Relaxed structures from a DFT study of CH2NH2 adsorbed on Al-terminated γ-TiAl(110)

They can include metastable forms and reference structures, such as a clean host or a free molecule. Learned potentials proposed many of the starting structures, and made any amorphous part.

A slab (Al48CH4NTi36), relaxed in rev-vdW-DF2 with the first 48 atoms held:
90
Lattice="12.1905 0 0 -4.0635 11.2331 0 0 0 25" pbc="T T F"
Al 0 1.404 6
Al 4.064 1.404 6
Al 8.127 1.404 6
Al 0 4.212 6
Al 4.064 4.212 6
Al 8.127 4.212 6
Al 0 7.021 6
Al 4.064 7.021 6
Al 8.127 7.021 6
Al 0 9.829 6
Al 4.064 9.829 6
Al 8.127 9.829 6
Ti 2.032 0 7.404
Ti 6.095 0 7.404
Ti 10.159 0 7.404
Ti 2.032 2.808 7.404
Ti 6.095 2.808 7.404
Ti 10.159 2.808 7.404
Ti -2.032 5.617 7.404
Ti 2.032 5.617 7.404
Ti 6.095 5.617 7.404
Ti -2.032 8.425 7.404
Ti 2.032 8.425 7.404
Ti 6.095 8.425 7.404
Al 0 1.404 8.808
Al 4.064 1.404 8.808
Al 8.127 1.404 8.808
Al 0 4.212 8.808
Al 4.064 4.212 8.808
Al 8.127 4.212 8.808
Al 0 7.021 8.808
Al 4.064 7.021 8.808
Al 8.127 7.021 8.808
Al 0 9.829 8.808
Al 4.064 9.829 8.808
Al 8.127 9.829 8.808
Ti 2.032 0 10.212
Ti 6.095 0 10.212
Ti 10.159 0 10.212
Ti 2.032 2.808 10.212
Ti 6.095 2.808 10.212
Ti 10.159 2.808 10.212
Ti -2.032 5.617 10.212
Ti 2.032 5.617 10.212
Ti 6.095 5.617 10.212
Ti -2.032 8.425 10.212
Ti 2.032 8.425 10.212
Ti 6.095 8.425 10.212
Al 0.001 1.392 11.623
Al 4.064 1.406 11.632
Al 8.128 1.406 11.635
Al -0.002 4.217 11.641
Al 4.063 4.213 11.634
Al 8.128 4.212 11.634
Al 0.002 7.027 11.631
Al 4.064 7.018 11.633
Al 8.123 7.018 11.632
Al 0.004 9.833 11.631
Al 4.064 9.832 11.633
Al 8.124 9.825 11.634
Ti 2.032 2.805 13.009
Ti 10.162 2.799 13.017
Ti -2.025 5.63 13.038
Ti 2.023 5.626 13.043
Ti -2.033 8.427 13.033
Ti 2.044 8.433 13.039
Ti 6.084 8.418 13.043
Ti -2.03 11.225 13.044
Ti 6.097 0.008 13.051
Ti 6.095 2.811 13.063
Ti 6.095 5.611 13.056
Ti 6.097 11.23 13.058
Al 4.039 1.408 14.37
Al 8.147 1.412 14.374
Al 4.026 4.209 14.373
Al 8.165 4.213 14.369
Al 0 7.045 14.353
Al 4.057 7.017 14.365
Al 8.13 7.018 14.361
Al 0.006 9.831 14.361
Al 4.062 9.83 14.367
Al 8.127 9.806 14.353
Al -0.018 1.334 14.454
Al 0.009 4.279 14.554
H 1.324 1.945 16.434
N 0.3 1.998 16.35
C -0.13 3.447 16.421
H -1.195 3.456 16.697
H -0.089 1.435 17.118
H 0.438 3.968 17.209

A slab (Al48CH4NTi36), relaxed in rev-vdW-DF2 with the first 48 atoms held:
90
Lattice="12.1905 0 0 -4.0635 11.2331 0 0 0 25" pbc="T T F"
Al 0 1.404 6
Al 4.064 1.404 6
Al 8.127 1.404 6
Al 0 4.212 6
Al 4.064 4.212 6
Al 8.127 4.212 6
Al 0 7.021 6
Al 4.064 7.021 6
Al 8.127 7.021 6
Al 0 9.829 6
Al 4.064 9.829 6
Al 8.127 9.829 6
Ti 2.032 0 7.404
Ti 6.095 0 7.404
Ti 10.159 0 7.404
Ti 2.032 2.808 7.404
Ti 6.095 2.808 7.404
Ti 10.159 2.808 7.404
Ti -2.032 5.617 7.404
Ti 2.032 5.617 7.404
Ti 6.095 5.617 7.404
Ti -2.032 8.425 7.404
Ti 2.032 8.425 7.404
Ti 6.095 8.425 7.404
Al 0 1.404 8.808
Al 4.064 1.404 8.808
Al 8.127 1.404 8.808
Al 0 4.212 8.808
Al 4.064 4.212 8.808
Al 8.127 4.212 8.808
Al 0 7.021 8.808
Al 4.064 7.021 8.808
Al 8.127 7.021 8.808
Al 0 9.829 8.808
Al 4.064 9.829 8.808
Al 8.127 9.829 8.808
Ti 2.032 0 10.212
Ti 6.095 0 10.212
Ti 10.159 0 10.212
Ti 2.032 2.808 10.212
Ti 6.095 2.808 10.212
Ti 10.159 2.808 10.212
Ti -2.032 5.617 10.212
Ti 2.032 5.617 10.212
Ti 6.095 5.617 10.212
Ti -2.032 8.425 10.212
Ti 2.032 8.425 10.212
Ti 6.095 8.425 10.212
Al 0.001 1.404 11.634
Al 4.066 1.399 11.641
Al 8.126 1.405 11.634
Al -0.001 4.211 11.633
Al 4.062 4.224 11.623
Al 8.127 4.21 11.635
Al -0.004 7.017 11.632
Al 4.067 7.024 11.634
Al 8.127 7.018 11.633
Al -0.002 9.823 11.631
Al 4.068 9.832 11.632
Al 8.127 9.832 11.633
Ti 2.031 2.811 13.009
Ti 6.093 2.817 13.016
Ti 2.03 5.625 13.045
Ti -2.045 8.417 13.039
Ti 2.033 8.422 13.033
Ti 6.107 8.431 13.043
Ti -2.023 11.224 13.044
Ti 2.026 11.219 13.038
Ti 10.16 0.005 13.056
Ti 10.16 2.805 13.063
Ti 6.094 5.62 13.058
Ti 10.157 5.609 13.052
Al 0.037 1.407 14.374
Al 8.089 1.403 14.369
Al 0.024 4.209 14.37
Al 8.108 4.204 14.374
Al -0.006 7.019 14.361
Al 4.064 7.043 14.353
Al 8.128 7.02 14.367
Al 0 9.805 14.353
Al 4.061 9.831 14.361
Al 8.134 9.832 14.366
Al 4.081 4.281 14.453
Al 4.053 1.338 14.553
C 4.206 2.17 16.42
N 3.764 3.614 16.35
H 2.739 3.659 16.429
H 5.274 2.171 16.684
H 4.144 4.181 17.12
H 3.652 1.646 17.215

A slab (Al48CH4NTi36), relaxed in rev-vdW-DF2 with the first 48 atoms held:
90
Lattice="12.1905 0 0 -4.0635 11.2331 0 0 0 25" pbc="T T F"
Al 0 1.404 6
Al 4.064 1.404 6
Al 8.127 1.404 6
Al 0 4.212 6
Al 4.064 4.212 6
Al 8.127 4.212 6
Al 0 7.021 6
Al 4.064 7.021 6
Al 8.127 7.021 6
Al 0 9.829 6
Al 4.064 9.829 6
Al 8.127 9.829 6
Ti 2.032 0 7.404
Ti 6.095 0 7.404
Ti 10.159 0 7.404
Ti 2.032 2.808 7.404
Ti 6.095 2.808 7.404
Ti 10.159 2.808 7.404
Ti -2.032 5.617 7.404
Ti 2.032 5.617 7.404
Ti 6.095 5.617 7.404
Ti -2.032 8.425 7.404
Ti 2.032 8.425 7.404
Ti 6.095 8.425 7.404
Al 0 1.404 8.808
Al 4.064 1.404 8.808
Al 8.127 1.404 8.808
Al 0 4.212 8.808
Al 4.064 4.212 8.808
Al 8.127 4.212 8.808
Al 0 7.021 8.808
Al 4.064 7.021 8.808
Al 8.127 7.021 8.808
Al 0 9.829 8.808
Al 4.064 9.829 8.808
Al 8.127 9.829 8.808
Ti 2.032 0 10.212
Ti 6.095 0 10.212
Ti 10.159 0 10.212
Ti 2.032 2.808 10.212
Ti 6.095 2.808 10.212
Ti 10.159 2.808 10.212
Ti -2.032 5.617 10.212
Ti 2.032 5.617 10.212
Ti 6.095 5.617 10.212
Ti -2.032 8.425 10.212
Ti 2.032 8.425 10.212
Ti 6.095 8.425 10.212
Al 4.078 1.405 11.638
Al 8.099 1.404 11.588
Al 4.06 4.206 11.636
Al 8.126 4.244 11.6
Al -0.007 6.997 11.64
Al 4.06 6.997 11.626
Al 8.15 7.067 11.629
Al -0.004 9.828 11.635
Al 4.048 9.799 11.601
Al 0.008 1.405 11.674
Al 0.004 4.17 11.665
Al 8.149 9.879 11.668
Ti 9.992 0.003 13.03
Ti 9.999 2.805 13.026
Ti 6.126 2.853 12.98
Ti 10.133 5.627 13.039
Ti 6.157 5.673 12.998
Ti 2.037 8.345 13
Ti 6.083 8.462 13.032
Ti 2.052 11.19 12.977
Ti 2.021 5.515 13.088
Ti -2.003 8.505 13.091
Ti 2.195 0.095 13.3
Ti 2.183 2.714 13.3
Al -0.242 1.402 14.295
Al 4.219 4.278 14.347
Al 4.081 7.004 14.336
Al 8.067 9.905 14.346
Al 8.027 1.403 14.37
Al -0.089 4.145 14.352
Al 8.088 4.254 14.361
Al 0.008 6.976 14.358
Al 8.136 7.088 14.359
Al 0.151 9.76 14.36
Al 3.999 9.786 14.354
Al 4.536 1.407 14.548
C 2.481 1.411 15.422
H 1.895 0.517 15.7
H 1.888 2.302 15.698
N 3.739 1.414 16.321
H 3.772 0.581 16.917
H 3.78 2.257 16.903
